Relaxed surfaces of SnO2 (Pbcn)

Miller indices refer to the conventional cell with roughly a = 4.7 Å, b = 5.7 Å, c = 10.5 Å. A slab's termination, or an adsorbate's site, needn't be the most stable one. Unless it was free, the lattice is the bulk crystal's, which may come from another functional.

A (100) slab (32 O and 16 Sn atoms), relaxed in r2SCAN+rVV10:
48
Lattice="5.7452 0 0 0 10.5564 0 0 0 23.4699" pbc="T T F"
O 0.561 1.521 6.991
O 5.184 6.799 6.991
O 1.448 4.377 7.185
O 4.297 9.656 7.185
Sn 5.682 0.09 8.185
Sn 1.587 2.696 8.233
Sn 0.063 5.368 8.185
Sn 4.159 7.975 8.233
O 1.55 0.882 9.283
O 0.033 3.556 9.251
O 4.196 6.16 9.283
O 5.712 8.834 9.251
O 4.381 0.945 9.499
O 3.005 3.507 9.48
O 1.364 6.223 9.499
O 2.74 8.785 9.48
Sn 2.884 0.01 10.545
Sn 2.861 5.288 10.545
Sn 4.59 2.661 10.599
Sn 1.155 7.94 10.599
O 3.08 1.744 11.67
O 4.347 4.401 11.652
O 2.665 7.022 11.67
O 1.398 9.679 11.652
O 0.208 1.744 11.8
O 1.475 4.401 11.818
O 5.537 7.022 11.8
O 4.271 9.679 11.818
Sn 0.012 0.01 12.925
Sn 1.717 2.661 12.871
Sn 5.734 5.288 12.925
Sn 4.028 7.94 12.871
O 1.509 0.945 13.971
O 0.132 3.507 13.99
O 4.236 6.223 13.971
O 5.613 8.785 13.99
O 4.422 0.882 14.187
O 2.905 3.556 14.219
O 1.323 6.16 14.187
O 2.84 8.834 14.219
Sn 4.459 2.696 15.237
Sn 1.286 7.975 15.237
Sn 2.809 0.09 15.285
Sn 2.936 5.368 15.285
O 4.32 4.377 16.285
O 1.425 9.656 16.285
O 3.434 1.521 16.479
O 2.311 6.799 16.479

A (100) slab with CO added as an adsorbate (1 C, 33 O and 16 Sn atoms), relaxed in r2SCAN+rVV10 with the first 32 atoms held:
50
Lattice="5.7452 0 0 0 10.5564 0 0 0 23.4699" pbc="T T F"
O 0.561 1.521 5.741
O 5.184 6.799 5.741
O 1.448 4.377 5.935
O 4.297 9.656 5.935
Sn 5.682 0.09 6.935
Sn 0.063 5.368 6.935
Sn 1.587 2.696 6.983
Sn 4.159 7.975 6.983
O 1.55 0.882 8.033
O 0.033 3.556 8.001
O 4.196 6.16 8.033
O 5.712 8.834 8.001
O 4.381 0.945 8.249
O 3.005 3.507 8.23
O 1.364 6.223 8.249
O 2.74 8.785 8.23
Sn 2.884 0.01 9.295
Sn 4.59 2.661 9.349
Sn 2.861 5.288 9.295
Sn 1.155 7.94 9.349
O 3.08 1.744 10.42
O 4.347 4.401 10.402
O 2.665 7.022 10.42
O 1.398 9.679 10.402
O 0.208 1.744 10.55
O 5.537 7.022 10.55
O 1.475 4.401 10.568
O 4.271 9.679 10.568
Sn 1.717 2.661 11.621
Sn 4.028 7.94 11.621
Sn 0.012 0.01 11.675
Sn 5.734 5.288 11.675
O 1.503 0.948 12.728
O 0.132 3.504 12.739
O 4.231 6.214 12.702
O 5.606 8.794 12.742
O 4.414 0.887 12.921
O 2.906 3.55 12.975
O 1.294 6.146 12.983
O 2.816 8.82 12.964
Sn 2.815 0.076 14.02
Sn 4.465 2.689 13.986
Sn 2.944 5.365 14.015
Sn 1.247 7.966 14.026
O 4.334 4.381 15.028
O 1.454 9.657 15.057
O 3.456 1.502 15.227
O 2.42 6.827 15.209
C 5.378 7.347 15.804
O 5.033 7.135 16.847

A (100) slab with CO added as an adsorbate (1 C, 33 O and 16 Sn atoms), relaxed in r2SCAN+rVV10 with the first 32 atoms held:
50
Lattice="5.7452 0 0 0 10.5564 0 0 0 23.4699" pbc="T T F"
O 0.561 1.521 5.741
O 5.184 6.799 5.741
O 1.448 4.377 5.935
O 4.297 9.656 5.935
Sn 5.682 0.09 6.935
Sn 0.063 5.368 6.935
Sn 1.587 2.696 6.983
Sn 4.159 7.975 6.983
O 1.55 0.882 8.033
O 0.033 3.556 8.001
O 4.196 6.16 8.033
O 5.712 8.834 8.001
O 4.381 0.945 8.249
O 3.005 3.507 8.23
O 1.364 6.223 8.249
O 2.74 8.785 8.23
Sn 2.884 0.01 9.295
Sn 4.59 2.661 9.349
Sn 2.861 5.288 9.295
Sn 1.155 7.94 9.349
O 3.08 1.744 10.42
O 4.347 4.401 10.402
O 2.665 7.022 10.42
O 1.398 9.679 10.402
O 0.208 1.744 10.55
O 5.537 7.022 10.55
O 1.475 4.401 10.568
O 4.271 9.679 10.568
Sn 1.717 2.661 11.621
Sn 4.028 7.94 11.621
Sn 0.012 0.01 11.675
Sn 5.734 5.288 11.675
O 1.476 0.964 12.736
O 0.11 3.493 12.707
O 4.209 6.209 12.689
O 5.59 8.782 12.732
O 4.384 0.811 12.912
O 2.948 3.529 13.041
O 1.292 6.133 12.985
O 2.789 8.819 12.975
Sn 4.503 2.563 13.923
Sn 2.75 0.053 14.047
Sn 1.201 7.977 14.031
Sn 2.916 5.429 14.092
O 1.306 9.703 15.017
O 3.41 1.506 15.197
O 2.32 6.922 15.241
C 4.793 4.963 15.299
O 5.286 3.768 15.399
O 5.281 5.992 15.683

A (100) slab with CO added as an adsorbate (1 C, 33 O and 16 Sn atoms), relaxed in r2SCAN+rVV10 with the first 32 atoms held:
50
Lattice="5.7452 0 0 0 10.5564 0 0 0 23.4699" pbc="T T F"
O 0.561 1.521 5.741
O 5.184 6.799 5.741
O 1.448 4.377 5.935
O 4.297 9.656 5.935
Sn 5.682 0.09 6.935
Sn 0.063 5.368 6.935
Sn 1.587 2.696 6.983
Sn 4.159 7.975 6.983
O 1.55 0.882 8.033
O 0.033 3.556 8.001
O 4.196 6.16 8.033
O 5.712 8.834 8.001
O 4.381 0.945 8.249
O 3.005 3.507 8.23
O 1.364 6.223 8.249
O 2.74 8.785 8.23
Sn 2.884 0.01 9.295
Sn 4.59 2.661 9.349
Sn 2.861 5.288 9.295
Sn 1.155 7.94 9.349
O 3.08 1.744 10.42
O 4.347 4.401 10.402
O 2.665 7.022 10.42
O 1.398 9.679 10.402
O 0.208 1.744 10.55
O 5.537 7.022 10.55
O 1.475 4.401 10.568
O 4.271 9.679 10.568
Sn 1.717 2.661 11.621
Sn 4.028 7.94 11.621
Sn 0.012 0.01 11.675
Sn 5.734 5.288 11.675
O 5.594 8.781 12.636
O 1.576 0.898 12.7
O 0.147 3.503 12.729
O 4.264 6.248 12.746
O 2.943 3.573 12.949
O 1.344 6.111 12.944
O 4.475 0.897 12.955
O 2.73 8.798 13.177
Sn 4.483 2.701 13.988
Sn 2.926 0.061 14.051
Sn 2.989 5.342 14.053
Sn 1.115 7.776 14.085
O 4.414 4.381 15.026
C 0.182 9.49 15.133
O 3.326 1.604 15.178
O 1.081 10.388 15.23
O 2.341 6.711 15.274
O 4.719 9.596 15.317

A (100) slab (32 O and 16 Sn atoms), relaxed in HSE06+D4 with the first 32 atoms held:
48
Lattice="5.7452 0 0 0 10.5564 0 0 0 23.4699" pbc="T T F"
O 0.561 1.521 5.741
O 5.184 6.799 5.741
O 1.448 4.377 5.935
O 4.297 9.656 5.935
Sn 5.682 0.09 6.935
Sn 0.063 5.368 6.935
Sn 1.587 2.696 6.983
Sn 4.159 7.975 6.983
O 1.55 0.882 8.033
O 0.033 3.556 8.001
O 4.196 6.16 8.033
O 5.712 8.834 8.001
O 4.381 0.945 8.249
O 3.005 3.507 8.23
O 1.364 6.223 8.249
O 2.74 8.785 8.23
Sn 2.884 0.01 9.295
Sn 4.59 2.661 9.349
Sn 2.861 5.288 9.295
Sn 1.155 7.94 9.349
O 3.08 1.744 10.42
O 4.347 4.401 10.402
O 2.665 7.022 10.42
O 1.398 9.679 10.402
O 0.208 1.744 10.55
O 5.537 7.022 10.55
O 1.475 4.401 10.568
O 4.271 9.679 10.568
Sn 1.717 2.661 11.621
Sn 4.028 7.94 11.621
Sn 0.012 0.01 11.675
Sn 5.734 5.288 11.675
O 1.509 0.945 12.707
O 0.127 3.505 12.728
O 4.236 6.223 12.707
O 5.619 8.783 12.728
O 4.425 0.882 12.926
O 1.32 6.161 12.926
O 2.893 3.56 12.961
O 2.852 8.839 12.961
Sn 2.809 0.096 14.012
Sn 4.447 2.7 13.961
Sn 2.937 5.374 14.012
Sn 1.299 7.978 13.961
O 4.309 4.374 14.999
O 1.436 9.652 14.999
O 3.441 1.518 15.195
O 2.304 6.796 15.195

A (100) slab with CO added as an adsorbate (1 C, 33 O and 16 Sn atoms), relaxed in HSE06+D4 with the first 32 atoms held:
50
Lattice="5.7452 0 0 0 10.5564 0 0 0 23.4699" pbc="T T F"
O 0.561 1.521 5.741
O 5.184 6.799 5.741
O 1.448 4.377 5.935
O 4.297 9.656 5.935
Sn 5.682 0.09 6.935
Sn 0.063 5.368 6.935
Sn 1.587 2.696 6.983
Sn 4.159 7.975 6.983
O 1.55 0.882 8.033
O 0.033 3.556 8.001
O 4.196 6.16 8.033
O 5.712 8.834 8.001
O 4.381 0.945 8.249
O 3.005 3.507 8.23
O 1.364 6.223 8.249
O 2.74 8.785 8.23
Sn 2.884 0.01 9.295
Sn 4.59 2.661 9.349
Sn 2.861 5.288 9.295
Sn 1.155 7.94 9.349
O 3.08 1.744 10.42
O 4.347 4.401 10.402
O 2.665 7.022 10.42
O 1.398 9.679 10.402
O 0.208 1.744 10.55
O 5.537 7.022 10.55
O 1.475 4.401 10.568
O 4.271 9.679 10.568
Sn 1.717 2.661 11.621
Sn 4.028 7.94 11.621
Sn 0.012 0.01 11.675
Sn 5.734 5.288 11.675
O 1.507 0.947 12.712
O 0.126 3.502 12.728
O 4.229 6.213 12.687
O 5.615 8.791 12.73
O 4.421 0.884 12.915
O 2.894 3.552 12.966
O 1.29 6.144 12.974
O 2.83 8.823 12.958
Sn 2.815 0.082 13.997
Sn 4.453 2.694 13.961
Sn 2.944 5.37 13.993
Sn 1.262 7.971 14.003
O 4.319 4.375 14.997
O 1.467 9.656 15.024
O 3.464 1.499 15.193
O 2.412 6.822 15.175
C 5.384 7.394 15.835
O 5.008 7.209 16.866
